Relaxed surfaces of Sc3SSe3 (Cm)

Miller indices refer to the conventional cell with roughly a = 12.6 Å, b = 3.8 Å, c = 6.6 Å, beta = 100.0°. A slab's termination, or an adsorbate's site, needn't be the most stable one. Unless it was free, the lattice is the bulk crystal's, which may come from another functional.

A (001) slab (2 S, 6 Sc and 6 Se atoms), relaxed in r2SCAN with the first 6 atoms held:
14
Lattice="3.7804 0 0 1.8902 6.2875 0 0 0 26.2459" pbc="T T F"
Se 3.78 2.279 10.669
Sc 1.89 4.03 11.529
Se 3.78 5.767 12.288
Se 1.89 2.932 13.958
Sc 3.78 4.695 14.743
S 3.78 0.016 15.633
Se 1.89 1.844 7.412
Sc 3.78 3.407 8.345
S 1.89 5.115 9.059
Sc 1.89 0.513 9.756
Sc 1.89 1.692 16.368
Se 3.78 3.455 17.26
Sc 1.89 5.302 17.902
Se 1.89 0.543 18.821

A (31-1) slab (4 S, 12 Sc and 12 Se atoms), relaxed in r2SCAN with the first 14 atoms held:
28
Lattice="7.6176 0 0 -3.7861 7.5732 0 0 0 23.0594" pbc="T T F"
Sc 3.746 0.034 10.131
S 1.961 1.945 10.199
Se 5.701 1.867 10.205
Sc 0.014 3.722 10.247
Sc 3.845 3.797 10.21
Se -1.867 5.661 10.227
Se 1.902 5.694 10.176
Sc 1.87 1.927 12.813
Se 3.812 0.014 12.857
S 0.085 3.838 12.88
Se 3.825 3.759 12.887
Sc -1.862 5.615 12.928
Sc 1.969 5.69 12.891
Se -3.743 7.553 12.909
Se 7.456 0.074 7.01
Se 3.679 3.719 7.398
Se 0.033 3.758 7.448
S 3.848 0.075 7.524
Sc 5.68 1.907 7.621
Sc 1.857 5.785 7.608
Sc 1.843 1.756 7.733
Sc 3.879 0.09 15.42
Sc -0.044 3.745 15.362
Sc -3.723 7.5 15.479
Se 1.895 1.882 15.636
S -1.707 5.783 15.561
Se 1.891 5.667 15.665
Se 5.881 1.78 16.042

A (201) slab (4 S, 12 Sc and 12 Se atoms), relaxed in r2SCAN with the first 12 atoms held:
28
Lattice="3.7804 0 0 1.8902 9.9034 0 0 0 30.4159" pbc="T T F"
Sc 1.89 1.949 12.151
Se 3.78 0.064 12.653
Sc 3.78 8.072 13.17
S 1.89 6.359 13.751
Sc 3.78 4.562 14.136
Se 1.89 2.718 14.703
Se 3.78 8.921 15.713
Sc 1.89 7.113 16.282
Se 3.78 5.228 16.785
Sc 1.89 3.332 17.302
S 3.78 1.62 17.882
Sc 3.78 9.726 18.268
Se 1.89 8.269 7.46
Se 1.89 4.58 8.075
Sc 3.78 6.603 8.183
Sc 3.78 2.967 9.168
S 1.89 1.209 9.552
Sc 1.89 9.301 9.937
Se 3.78 7.442 10.602
Se 3.78 3.801 11.575
Se 1.89 7.851 18.823
Se 1.89 4.179 19.812
Sc 3.78 2.377 20.49
Se 1.89 0.472 21.03
Sc 1.89 8.443 21.289
Sc 1.89 5.05 22.231
S 3.78 6.911 22.171
Se 3.78 3.377 22.968

A (101) slab (4 S, 12 Sc and 12 Se atoms), relaxed in r2SCAN with the first 14 atoms held:
28
Lattice="3.7804 0 0 0 15.2146 0 0 0 23.0847" pbc="T T F"
Sc 1.89 2.035 10.139
Se 0 0.106 10.184
Sc 1.89 5.675 10.163
Se 0 7.64 10.18
Sc 1.89 9.59 10.208
Se 0 11.486 10.151
S 0 3.87 10.256
Se 1.89 5.803 12.841
Sc 0 11.567 12.829
Se 1.89 1.957 12.869
Sc 0 3.907 12.897
Se 1.89 9.637 12.873
S 1.89 13.401 12.945
Sc 0 15.207 12.852
Se 1.89 13.217 6.995
Se 1.89 1.737 7.44
Se 1.89 5.879 7.45
S 1.89 9.561 7.454
Sc 0 7.677 7.61
Sc 0 11.377 7.625
Sc 0 15.168 7.632
Sc 1.89 5.956 15.397
Sc 1.89 9.513 15.393
Sc 1.89 13.445 15.419
Se 0 4.163 15.594
Se 0 15.212 15.577
Se 0 11.459 15.742
S 0 7.798 15.842
